Relaxed structures from a DFT study of interstitial H in amorphous In-Ga-Zn oxide (In:Ga:Zn = 2:1:1)

They can include metastable forms and reference structures, such as a clean host or a free molecule. Learned potentials proposed many of the starting structures, and made any amorphous part.

A periodic cell (Ga18HIn36O99Zn18, charge +1), relaxed in r2SCAN:
172
Lattice="13.0108 0 0 0 13.0108 0 0 0 13.0108" pbc="T T T"
In 12.224 0.509 0.189
O 7.312 3.383 0.154
Zn 5.212 6.329 0.217
O 5.813 10.461 0.211
Zn 8.041 5.181 0.278
O 8.954 6.926 0.264
O 11.693 6.813 0.408
Zn 4.271 3.246 0.647
O 12.824 4.051 0.744
Zn 10.487 11.013 0.675
O 5.343 1.417 0.816
In 1.314 10.658 0.764
Ga 7.169 1.703 0.906
Ga 0.208 5.835 1.122
O 6.441 7.572 1.107
O 4.529 4.979 1.347
O 3.231 9.865 1.289
O 9.628 4.714 1.443
Zn 11.076 3.361 1.504
O 0.596 8.74 1.457
Zn 1.009 2.704 1.639
Zn 2.515 7.916 1.56
O 2.902 2.408 1.748
O 12.354 11.15 1.836
In 3.49 0.425 1.881
O 12.845 1.065 2.051
O 1.717 6.232 2.142
In 10.27 6.754 2.081
Zn 6.017 10.708 2.095
O 8.23 1.72 2.4
O 9.744 11.775 2.368
O 1.922 11.915 2.503
O 10.406 8.851 2.565
Zn 12.28 9.356 2.755
O 12.138 5.947 2.892
O 4.795 12.107 2.915
Ga 0.135 12.474 2.855
In 8.606 3.74 2.955
O 7.614 9.905 3.043
Zn 9.394 0.442 3.108
Ga 4.979 4.925 3.109
In 7.025 7.746 3.068
O 6.525 3.922 3.172
Ga 9.417 10.225 3.324
O 10.654 3.053 3.439
O 5.208 9.369 3.368
In 3.322 10.417 3.38
O 0.95 3.396 3.5
O 8.608 6.388 3.485
O 5.39 6.614 3.809
O 2.692 8.268 3.769
In 0.881 6.914 3.908
O 2.995 1.007 4.197
Ga 2.514 2.839 4.239
In 12.223 4.247 4.259
O 3.892 4.103 4.358
O 12.946 8.681 4.5
O 12.96 12.349 4.636
Ga 4.164 7.695 4.69
Ga 6.358 9.881 4.78
Zn 6.552 3.13 4.891
In 4.758 12.96 4.982
O 9.657 0.563 5.12
O 8.543 3.853 5.106
O 9.89 10.571 5.109
Ga 8.828 5.782 5.242
O 6.409 1.268 5.332
O 7.561 8.586 5.335
O 3.26 11.325 5.323
Zn 1.794 12.772 5.25
O 10.617 5.78 5.545
O 6.381 11.551 5.457
O 0.35 5.642 5.596
In 10.088 2.572 5.819
O 5.004 8.973 5.841
In 11.31 11.998 5.794
In 7.855 12.882 6.033
O 12.033 3.099 6.057
O 2.262 3.033 6.154
O 3.996 6.58 6.245
Ga 0.428 9.065 6.202
O 7.631 6.16 6.53
O 5.822 3.754 6.571
In 3.812 4.486 6.574
Ga 11.885 6.303 6.709
In 8.869 9.471 6.71
O 2.156 8.935 6.814
O 1.231 0.099 7.033
O 4.21 0.469 7.025
O 12.469 10.481 6.953
In 6.006 7.449 7.061
In 3.855 10.229 7.14
In 0.627 3.963 7.197
O 12.81 7.731 7.379
O 8.727 11.485 7.468
O 11.251 0.099 7.606
In 5.543 1.918 7.591
O 9.19 2.89 7.771
O 10.114 8.235 7.802
O 7.218 0.676 7.931
In 2.531 1.445 7.888
In 7.261 4.658 7.944
In 2.836 7.304 8.001
O 2.31 5.26 8.087
O 12.019 5.121 8.202
O 7.377 8.65 8.217
In 0.705 11.603 8.281
O 3.872 3.016 8.438
O 4.595 8.513 8.446
O 5.719 5.929 8.58
O 5.413 11.008 8.604
Ga 10.019 12.223 8.623
O 0.939 2.548 8.723
Zn 12.401 1.336 8.834
In 11.807 8.939 8.807
O 2.695 10.941 8.832
Zn 8.746 7.348 8.922
Ga 8.243 1.862 9.043
Zn 7.097 12.058 8.986
O 6.626 2.957 9.162
O 8.785 5.455 9.177
In 10.275 4.01 9.321
Ga 6.125 9.384 9.433
O 10.741 10.781 9.515
O 0.317 10.083 9.718
O 9.041 0.271 9.767
In 3.026 4.175 9.915
Zn 12.726 5.882 9.872
O 2.18 7.853 9.928
Ga 4.189 11.778 9.851
O 0.131 12.839 9.88
O 3.268 0.446 9.968
O 11.311 2.324 10.096
Ga 2.101 9.688 10.279
O 7.585 10.652 10.253
Zn 5.553 6.587 10.359
O 11.969 7.57 10.476
O 8.66 2.84 10.645
O 5.733 12.645 10.743
O 1.028 4.586 10.758
O 9.004 8.005 10.792
O 3.802 5.786 10.937
O 11.208 4.944 11.002
O 5.994 8.404 11.014
In 9.543 10.006 11.004
Zn 12.208 11.333 11.037
O 3.754 10.394 11.084
In 6.642 3.653 11.189
In 1.656 0.307 11.312
H 1.142 5.23 11.543
In 9.626 1.228 11.628
O 4.526 3.081 11.563
Ga 2.65 7.082 11.573
In 12.408 3.312 11.686
In 10.355 6.676 11.717
In 4.619 1.011 11.802
O 6.6 5.66 11.838
O 1.582 9.349 12.047
In 7.098 11.667 12.099
O 11.329 9.835 12.226
O 10.712 12.467 12.19
O 0.688 1.822 12.303
O 1.123 6.477 12.425
In 12.825 8.326 12.407
O 0.491 11.982 12.429
In 7.512 8.336 12.526
O 7.869 0.503 12.67
Ga 4.243 9.623 12.708
O 8.559 10.242 12.838
O 3.152 12.973 12.824
O 3.814 7.766 12.867
O 10.918 2.205 12.968

A periodic cell (Ga18HIn36O99Zn18, charge +1), relaxed in HSE06:
172
Lattice="13.0108 0 0 0 13.0108 0 0 0 13.0108" pbc="T T T"
O 7.335 3.345 0.148
In 12.229 0.537 0.166
Zn 5.211 6.334 0.232
O 8.967 6.895 0.245
O 5.776 10.502 0.227
Zn 8.043 5.154 0.28
O 11.692 6.822 0.41
Zn 4.288 3.228 0.649
O 12.825 4.053 0.729
Zn 10.5 11.024 0.681
O 5.352 1.383 0.827
In 1.298 10.664 0.774
Ga 7.171 1.671 0.901
Ga 0.201 5.836 1.111
O 6.46 7.577 1.09
O 3.21 9.872 1.298
O 4.56 4.962 1.354
O 0.584 8.749 1.446
Zn 11.065 3.375 1.48
O 9.603 4.713 1.482
Zn 1.016 2.707 1.644
Zn 2.494 7.93 1.564
O 2.908 2.39 1.742
In 3.49 0.418 1.886
O 12.356 11.149 1.857
O 12.854 1.058 2.023
O 1.695 6.243 2.141
In 10.259 6.749 2.085
Zn 6.014 10.716 2.109
O 8.227 1.689 2.396
O 9.729 11.748 2.377
O 1.92 11.914 2.512
O 10.407 8.835 2.579
Zn 12.277 9.35 2.761
O 12.127 5.935 2.884
O 4.779 12.114 2.932
Ga 0.136 12.483 2.851
In 8.613 3.686 2.963
Zn 9.381 0.411 3.131
Ga 4.999 4.925 3.115
In 7.01 7.756 3.051
O 7.613 9.885 3.063
O 6.55 3.939 3.2
Ga 9.418 10.203 3.34
O 10.667 3.041 3.421
O 5.207 9.384 3.377
In 3.325 10.424 3.388
O 0.962 3.391 3.503
O 8.603 6.447 3.49
O 5.381 6.631 3.786
O 2.694 8.271 3.77
In 0.869 6.909 3.9
O 3 1.012 4.211
Ga 2.525 2.838 4.241
In 12.228 4.233 4.232
O 3.899 4.105 4.351
O 12.967 8.673 4.501
O 12.945 12.393 4.631
Ga 4.163 7.699 4.69
Ga 6.355 9.889 4.792
Zn 6.561 3.136 4.916
In 4.758 12.969 4.995
O 9.636 0.572 5.138
O 8.566 3.853 5.096
O 9.912 10.566 5.118
Ga 8.818 5.792 5.226
O 6.407 1.271 5.337
O 3.269 11.323 5.334
Zn 1.792 12.77 5.256
O 7.556 8.622 5.383
O 6.389 11.57 5.438
O 10.598 5.811 5.545
O 0.343 5.637 5.572
In 10.092 2.569 5.818
O 4.995 8.977 5.839
In 11.326 11.982 5.8
O 12.024 3.12 6.031
In 7.839 12.9 6.053
O 2.272 3.055 6.152
O 4.009 6.582 6.239
Ga 0.432 9.05 6.209
O 7.588 6.141 6.49
O 5.803 3.757 6.588
In 3.81 4.499 6.552
Ga 11.89 6.288 6.687
In 8.867 9.499 6.726
O 2.155 8.911 6.824
O 12.506 10.489 6.943
O 4.217 0.511 7.024
O 1.262 0.087 7.051
In 6.021 7.472 7.052
In 3.842 10.214 7.145
In 0.622 3.955 7.17
O 12.771 7.733 7.367
O 8.719 11.503 7.469
O 11.264 0.066 7.605
In 5.54 1.94 7.618
O 9.23 2.859 7.768
O 10.103 8.298 7.832
O 7.204 0.689 7.948
In 2.537 1.452 7.888
In 7.232 4.69 7.948
In 2.87 7.306 8.004
O 2.32 5.276 8.063
O 12.032 5.114 8.18
O 7.375 8.648 8.226
In 0.714 11.602 8.289
O 4.598 8.522 8.433
O 3.86 3.017 8.464
O 5.721 5.967 8.576
O 5.404 11.003 8.616
Ga 10.018 12.219 8.625
O 0.94 2.553 8.686
Zn 12.411 1.331 8.845
In 11.81 8.942 8.814
O 2.692 10.925 8.833
Zn 8.757 7.358 8.926
Ga 8.257 1.87 9.034
Zn 7.08 12.067 9
O 8.802 5.452 9.116
O 6.647 2.987 9.152
In 10.273 4.011 9.303
Ga 6.13 9.381 9.433
O 10.737 10.786 9.531
O 0.316 10.078 9.709
O 9.057 0.282 9.76
In 2.991 4.208 9.874
Zn 12.708 5.883 9.853
O 2.204 7.852 9.931
Ga 4.18 11.764 9.861
O 0.144 12.831 9.883
O 3.26 0.424 9.984
O 11.323 2.353 10.074
Ga 2.097 9.679 10.281
O 7.591 10.656 10.253
Zn 5.555 6.572 10.373
O 11.978 7.575 10.48
O 8.656 2.823 10.645
O 1.018 4.596 10.746
O 9.03 7.999 10.797
O 5.721 12.628 10.761
O 3.787 5.769 10.932
O 11.194 4.951 10.986
O 6.022 8.392 11.006
In 9.542 10 11.004
Zn 12.212 11.33 11.045
O 3.745 10.384 11.091
In 6.642 3.623 11.2
In 1.657 0.3 11.321
H 1.133 5.232 11.526
In 9.604 1.216 11.636
O 4.574 3.04 11.587
Ga 2.652 7.075 11.575
In 12.393 3.319 11.669
In 10.379 6.682 11.721
In 4.619 0.986 11.821
O 6.596 5.627 11.841
O 1.562 9.368 12.046
In 7.088 11.638 12.097
O 11.325 9.836 12.226
O 10.716 12.483 12.209
O 0.672 1.827 12.258
O 1.121 6.483 12.42
In 12.826 8.332 12.41
O 0.488 11.993 12.444
In 7.535 8.299 12.505
O 7.868 0.466 12.669
Ga 4.225 9.636 12.725
O 8.536 10.208 12.817
O 3.141 12.984 12.834
O 10.911 2.215 12.94
O 3.809 7.774 12.862

A periodic cell (Ga18HIn36O99Zn18, charge +1), relaxed in r2SCAN:
172
Lattice="13.0108 0 0 0 13.0108 0 0 0 13.0108" pbc="T T T"
In 12.216 0.552 0.222
O 7.316 3.377 0.212
Zn 5.206 6.316 0.206
O 5.861 10.375 0.192
Zn 8.036 5.193 0.253
O 8.912 6.966 0.264
O 11.667 6.883 0.401
Zn 4.39 3.206 0.723
O 12.86 4.098 0.743
Zn 10.491 11.036 0.688
In 1.377 10.705 0.753
O 5.359 1.359 0.948
Ga 7.186 1.689 0.947
Ga 0.208 5.896 1.084
O 6.389 7.596 1.088
Zn 1.134 2.696 1.292
O 3.276 9.796 1.261
O 9.624 4.75 1.41
O 4.544 4.974 1.353
Zn 2.461 7.864 1.406
Zn 11.109 3.441 1.485
O 0.619 8.798 1.461
O 12.338 11.174 1.791
O 2.925 2.473 1.945
In 3.511 0.412 1.975
O 12.965 1.073 2.066
O 1.713 6.222 2.147
In 10.248 6.798 2.051
Zn 6.01 10.662 2.081
O 8.255 1.72 2.433
O 9.75 11.774 2.406
O 1.932 11.855 2.549
O 10.414 8.876 2.561
Zn 12.289 9.375 2.739
Ga 0.137 12.439 2.837
In 8.614 3.751 2.922
O 12.115 6.044 2.856
O 4.809 12.036 2.937
In 7.009 7.751 3.034
Ga 5.015 4.937 3.104
O 7.626 9.903 3.063
Zn 9.359 0.416 3.154
O 6.53 3.897 3.192
O 10.682 3.147 3.406
O 8.583 6.387 3.449
O 5.244 9.315 3.377
Ga 9.429 10.22 3.353
In 3.336 10.336 3.366
H 0.27 2.34 3.472
O 0.759 3.184 3.513
O 5.429 6.597 3.836
O 2.717 8.267 3.805
In 0.919 6.976 3.905
Ga 2.564 2.807 4.06
O 3.009 0.955 4.182
O 3.832 4.152 4.278
In 12.049 4.498 4.325
O 12.983 8.76 4.486
O 12.931 12.365 4.614
Ga 4.193 7.685 4.695
Ga 6.387 9.861 4.789
Zn 6.582 3.09 4.909
In 4.785 12.916 4.994
O 8.557 3.852 5.09
O 9.926 10.531 5.143
O 9.657 0.549 5.151
Ga 8.775 5.785 5.203
Zn 1.804 12.639 5.194
O 6.436 1.223 5.295
O 3.287 11.281 5.315
O 0.466 5.617 5.439
O 7.593 8.571 5.357
O 10.573 5.912 5.548
O 6.393 11.517 5.497
In 11.328 11.986 5.825
In 10.06 2.55 5.854
O 5.026 8.971 5.85
O 2.202 3.078 5.988
O 11.959 3.196 6.022
In 7.848 12.867 6.074
O 4.024 6.585 6.249
Ga 0.424 9.059 6.21
In 3.762 4.493 6.475
O 7.596 6.124 6.508
O 5.77 3.708 6.56
In 8.888 9.445 6.73
O 2.147 8.951 6.847
O 1.203 0.052 6.952
O 4.157 0.498 6.984
Ga 11.352 6.602 7.032
O 12.482 10.488 6.994
In 0.518 4.188 7.079
In 6.02 7.452 7.059
In 3.87 10.224 7.152
O 12.784 7.728 7.367
O 8.748 11.463 7.481
O 11.246 0.126 7.616
In 2.41 1.584 7.557
In 5.468 1.912 7.667
O 9.16 2.874 7.79
O 10.168 8.039 7.754
In 7.215 4.631 7.933
O 2.242 5.304 7.95
O 7.171 0.664 7.955
In 2.842 7.315 7.998
O 11.844 5.235 8.235
O 7.42 8.66 8.226
In 0.752 11.641 8.311
O 3.766 3.023 8.379
O 4.608 8.522 8.447
O 0.857 2.636 8.502
O 5.747 5.962 8.571
O 5.435 11.013 8.621
Ga 10.027 12.231 8.631
Zn 12.394 1.398 8.823
In 11.876 8.979 8.834
O 2.724 10.95 8.847
Zn 8.665 7.317 8.987
Zn 7.108 12.063 9.05
Ga 8.207 1.854 9.057
O 8.743 5.434 9.15
O 6.584 2.949 9.177
In 10.251 4.02 9.355
Ga 6.127 9.379 9.444
O 10.735 10.748 9.476
O 0.348 10.139 9.744
O 9.036 0.264 9.775
In 2.723 4.154 9.751
O 2.167 7.843 9.935
Ga 4.211 11.771 9.881
O 0.158 12.912 9.885
Zn 12.733 5.894 9.96
O 3.335 0.42 10.106
O 11.311 2.337 10.133
Ga 2.141 9.679 10.295
O 7.602 10.63 10.284
Zn 5.501 6.532 10.365
O 11.957 7.609 10.475
O 0.921 4.568 10.633
O 8.625 2.829 10.655
O 3.744 5.654 10.789
O 9.006 8.03 10.79
O 5.78 12.615 10.794
O 5.998 8.363 10.999
In 9.565 10.022 11.017
O 11.122 4.957 11.053
O 3.815 10.35 11.076
Zn 12.244 11.375 11.06
In 6.611 3.608 11.232
In 1.678 0.345 11.345
Ga 2.586 6.872 11.503
In 9.655 1.267 11.63
O 4.621 2.984 11.723
In 12.478 3.405 11.657
In 10.351 6.718 11.736
O 6.573 5.628 11.84
In 4.642 0.935 11.891
O 1.56 9.488 12.042
In 7.139 11.664 12.138
O 11.345 9.887 12.212
O 10.723 12.502 12.192
O 0.759 1.897 12.381
In 12.842 8.392 12.405
O 1.097 6.645 12.513
In 7.488 8.379 12.53
O 0.49 12.063 12.461
O 7.893 0.513 12.697
Ga 4.277 9.524 12.674
O 3.783 7.681 12.756
O 8.601 10.256 12.866
O 10.962 2.242 12.974
O 3.118 12.998 12.951

A periodic cell (Ga18HIn36O99Zn18, charge +1), relaxed in HSE06:
172
Lattice="13.0108 0 0 0 13.0108 0 0 0 13.0108" pbc="T T T"
In 12.217 0.576 0.209
O 7.346 3.34 0.207
Zn 5.206 6.322 0.217
O 8.925 6.935 0.242
O 5.827 10.42 0.215
Zn 8.038 5.167 0.26
O 11.667 6.889 0.398
Zn 4.414 3.185 0.732
O 12.857 4.107 0.724
Zn 10.498 11.044 0.695
In 1.358 10.707 0.768
Ga 7.196 1.657 0.943
O 5.375 1.327 0.969
Ga 0.198 5.9 1.082
O 6.409 7.607 1.069
Zn 1.133 2.695 1.281
O 3.25 9.793 1.271
O 9.6 4.752 1.449
O 4.584 4.955 1.357
Zn 2.428 7.868 1.372
O 0.598 8.807 1.45
Zn 11.1 3.456 1.462
O 12.335 11.174 1.813
O 2.927 2.462 1.943
In 3.51 0.405 1.993
O 12.959 1.068 2.051
O 1.694 6.237 2.149
In 10.236 6.798 2.051
Zn 6.01 10.673 2.103
O 8.267 1.692 2.422
O 9.73 11.75 2.415
O 10.411 8.864 2.571
O 1.925 11.847 2.561
O 12.101 6.044 2.845
Zn 12.283 9.37 2.751
Ga 0.136 12.447 2.838
In 8.625 3.698 2.932
In 6.991 7.763 3.017
O 4.791 12.036 2.958
Ga 5.041 4.936 3.108
O 7.624 9.885 3.093
Zn 9.352 0.389 3.184
O 6.56 3.914 3.223
O 10.697 3.143 3.387
O 5.243 9.325 3.389
Ga 9.429 10.202 3.37
In 3.335 10.333 3.378
H 0.275 2.343 3.451
O 0.765 3.181 3.498
O 8.578 6.449 3.453
O 5.417 6.615 3.809
O 2.715 8.275 3.828
In 0.919 6.98 3.901
Ga 2.572 2.809 4.033
O 3.012 0.96 4.184
O 3.848 4.145 4.263
In 12.038 4.503 4.304
O 13 8.754 4.492
O 12.921 12.393 4.613
Ga 4.193 7.686 4.699
Ga 6.382 9.865 4.807
Zn 6.588 3.08 4.932
In 4.788 12.924 5.003
O 8.582 3.849 5.083
O 9.643 0.554 5.174
O 6.455 1.204 5.249
Ga 8.765 5.79 5.183
O 9.949 10.523 5.155
Zn 1.805 12.629 5.194
O 3.296 11.279 5.328
O 0.461 5.612 5.405
O 7.584 8.599 5.412
O 10.556 5.933 5.544
O 6.393 11.525 5.498
In 11.345 11.97 5.835
In 10.065 2.546 5.856
O 5.017 8.971 5.854
O 2.205 3.111 5.962
O 11.946 3.221 5.998
In 7.83 12.88 6.092
O 4.042 6.58 6.245
Ga 0.434 9.05 6.218
In 3.762 4.504 6.442
O 7.55 6.098 6.461
O 5.748 3.692 6.577
In 8.891 9.466 6.747
O 2.151 8.93 6.86
O 1.234 0.045 6.964
O 4.158 0.559 6.964
In 0.503 4.209 7.043
Ga 11.322 6.619 7.03
O 12.52 10.495 6.992
In 6.041 7.473 7.051
In 3.86 10.211 7.161
O 12.755 7.739 7.364
In 2.395 1.622 7.499
O 8.744 11.476 7.477
O 11.266 0.088 7.62
In 5.442 1.936 7.726
O 9.198 2.841 7.789
O 10.166 8.062 7.758
In 7.187 4.655 7.927
O 2.239 5.325 7.916
O 7.147 0.679 7.968
In 2.876 7.315 8.001
O 11.832 5.245 8.212
O 7.428 8.659 8.236
In 0.765 11.651 8.322
O 0.845 2.66 8.447
O 3.732 3.023 8.398
O 4.617 8.527 8.438
O 5.762 6 8.568
O 5.429 11.007 8.64
Ga 10.027 12.223 8.63
Zn 12.409 1.401 8.831
In 11.883 8.985 8.838
O 2.724 10.938 8.854
Ga 8.217 1.858 9.045
Zn 8.675 7.316 8.992
O 8.758 5.425 9.082
Zn 7.092 12.075 9.07
O 6.6 2.978 9.175
In 10.25 4.017 9.337
Ga 6.139 9.375 9.444
O 10.724 10.736 9.476
In 2.675 4.186 9.706
O 0.346 10.146 9.738
O 9.045 0.269 9.763
Zn 12.706 5.894 9.931
O 2.184 7.846 9.932
Ga 4.209 11.748 9.905
O 0.181 12.917 9.893
O 11.321 2.361 10.116
O 3.343 0.386 10.161
Ga 2.134 9.675 10.3
O 7.614 10.633 10.285
Zn 5.499 6.514 10.375
O 11.964 7.618 10.477
O 0.899 4.575 10.617
O 8.623 2.809 10.651
O 3.72 5.643 10.771
O 9.034 8.021 10.79
O 5.779 12.593 10.818
O 11.103 4.962 11.035
O 6.03 8.35 10.99
In 9.567 10.013 11.016
O 3.806 10.332 11.09
Zn 12.256 11.373 11.073
In 6.623 3.581 11.246
In 1.683 0.345 11.368
Ga 2.589 6.875 11.498
In 9.64 1.255 11.632
In 12.466 3.413 11.643
In 10.372 6.719 11.738
O 4.676 2.934 11.751
O 6.567 5.597 11.843
In 4.649 0.9 11.923
O 1.532 9.511 12.042
In 7.137 11.634 12.141
O 11.34 9.892 12.21
O 10.73 12.516 12.207
O 0.749 1.906 12.364
In 12.838 8.398 12.406
O 1.111 6.669 12.526
In 7.512 8.34 12.506
O 0.489 12.077 12.482
O 7.898 0.477 12.695
O 3.787 7.688 12.746
Ga 4.268 9.538 12.7
O 8.582 10.218 12.847
O 10.956 2.25 12.948
O 3.109 0.004 12.982

A periodic cell (Ga18HIn36O99Zn18, charge +1), relaxed in r2SCAN:
172
Lattice="13.0108 0 0 0 13.0108 0 0 0 13.0108" pbc="T T T"
In 12.219 0.554 0.228
O 7.301 3.385 0.218
Zn 5.207 6.321 0.22
O 5.838 10.389 0.194
Zn 8.031 5.199 0.263
O 8.925 6.961 0.263
O 11.668 6.853 0.41
Zn 4.398 3.214 0.727
Zn 10.469 11.046 0.679
O 12.873 4.085 0.75
In 1.353 10.692 0.764
O 5.347 1.373 0.934
Ga 7.176 1.692 0.945
Ga 0.212 5.88 1.102
O 6.408 7.586 1.104
Zn 1.159 2.686 1.262
O 3.252 9.785 1.266
O 9.622 4.748 1.419
O 4.532 4.979 1.367
Zn 2.436 7.846 1.383
Zn 11.102 3.438 1.463
O 0.594 8.789 1.488
O 12.34 11.194 1.815
In 3.516 0.411 1.962
O 2.927 2.472 1.957
O 12.989 1.096 2.065
In 10.245 6.798 2.055
Zn 6.006 10.659 2.082
O 1.707 6.212 2.192
O 8.238 1.723 2.434
O 9.734 11.785 2.388
O 1.94 11.867 2.538
O 10.399 8.877 2.575
Zn 12.264 9.402 2.751
Ga 0.157 12.463 2.847
In 8.611 3.751 2.93
O 12.119 6.023 2.878
O 4.809 12.042 2.934
O 7.612 9.907 3.049
Zn 9.368 0.431 3.145
Ga 5.003 4.941 3.122
In 7.016 7.748 3.058
O 6.524 3.907 3.2
Ga 9.409 10.237 3.346
O 10.677 3.1 3.379
O 5.228 9.319 3.384
In 3.328 10.339 3.368
H 0.297 2.356 3.454
O 8.593 6.38 3.467
O 0.775 3.202 3.562
O 5.416 6.604 3.844
O 2.69 8.276 3.843
In 0.881 7.008 3.904
Ga 2.58 2.793 4.09
O 3.02 0.952 4.192
O 3.823 4.156 4.307
In 12.033 4.437 4.297
O 12.936 8.759 4.511
O 12.945 12.405 4.623
Ga 4.181 7.689 4.708
Ga 6.38 9.86 4.791
Zn 6.597 3.099 4.913
In 4.791 12.91 4.995
O 9.658 0.564 5.143
O 8.572 3.849 5.094
O 9.889 10.591 5.128
Ga 8.797 5.791 5.228
Zn 1.812 12.664 5.226
O 6.433 1.234 5.318
O 7.601 8.579 5.335
O 3.287 11.286 5.319
O 10.597 5.849 5.525
O 6.401 11.521 5.491
O 0.298 5.693 5.569
In 11.324 12.008 5.814
In 10.061 2.542 5.879
O 5.03 8.967 5.862
O 2.23 3.032 6.04
O 11.983 3.153 6.009
In 7.859 12.867 6.068
Ga 0.435 9.106 6.217
O 4.009 6.579 6.257
In 3.787 4.481 6.517
O 7.606 6.135 6.52
O 5.799 3.726 6.564
In 8.88 9.472 6.726
Ga 11.828 6.373 6.753
O 2.156 8.955 6.838
O 1.228 0.049 6.991
O 4.207 0.469 7.009
O 12.477 10.521 6.968
In 0.581 4.016 7.122
In 6.007 7.443 7.076
In 3.869 10.221 7.159
O 12.819 7.767 7.383
O 8.736 11.486 7.498
O 11.23 0.148 7.609
In 5.515 1.917 7.639
In 2.489 1.497 7.694
O 9.171 2.892 7.8
O 10.134 8.209 7.793
O 7.201 0.673 7.958
In 7.241 4.649 7.955
O 2.252 5.274 7.961
In 2.824 7.306 8.002
O 11.98 5.165 8.201
O 7.382 8.656 8.222
In 0.734 11.615 8.317
O 3.813 3.018 8.4
O 4.583 8.51 8.461
O 0.919 2.551 8.602
O 5.733 5.943 8.578
O 5.421 11.006 8.623
Ga 10.026 12.246 8.642
Zn 12.39 1.36 8.842
In 11.812 8.95 8.827
Zn 8.741 7.348 8.931
O 2.708 10.936 8.854
Zn 7.103 12.051 9.016
Ga 8.225 1.867 9.074
O 6.604 2.956 9.181
O 8.771 5.457 9.166
In 10.281 4.041 9.334
Ga 6.12 9.371 9.446
O 10.754 10.803 9.523
O 0.325 10.093 9.721
O 9.046 0.285 9.791
In 2.773 4.145 9.786
Zn 12.77 5.897 9.937
O 2.15 7.818 9.947
Ga 4.193 11.762 9.88
O 0.144 12.875 9.898
O 3.303 0.427 10.054
O 11.326 2.354 10.115
Ga 2.113 9.659 10.297
O 7.59 10.64 10.275
Zn 5.513 6.547 10.367
O 11.963 7.591 10.488
O 8.639 2.848 10.67
O 0.967 4.591 10.66
O 3.769 5.66 10.813
O 8.997 8.025 10.79
O 5.748 12.614 10.788
O 11.155 4.963 11.031
O 5.983 8.376 11.015
In 9.55 10.017 11.006
O 3.779 10.354 11.086
Zn 12.232 11.353 11.063
In 6.62 3.622 11.231
In 1.67 0.33 11.337
Ga 2.588 6.859 11.514
In 9.647 1.27 11.644
In 12.5 3.408 11.638
O 4.611 3.005 11.707
In 10.348 6.706 11.722
In 4.635 0.958 11.867
O 6.577 5.64 11.85
O 1.528 9.482 12.047
In 7.119 11.664 12.127
O 11.328 9.88 12.228
O 10.715 12.513 12.221
O 0.765 1.893 12.37
In 12.822 8.377 12.415
In 7.491 8.368 12.531
O 0.482 12.057 12.468
O 1.13 6.662 12.575
O 7.87 0.518 12.688
Ga 4.265 9.527 12.677
O 3.783 7.683 12.765
O 3.119 0.01 12.928
O 8.582 10.258 12.855
O 10.976 2.249 12.956
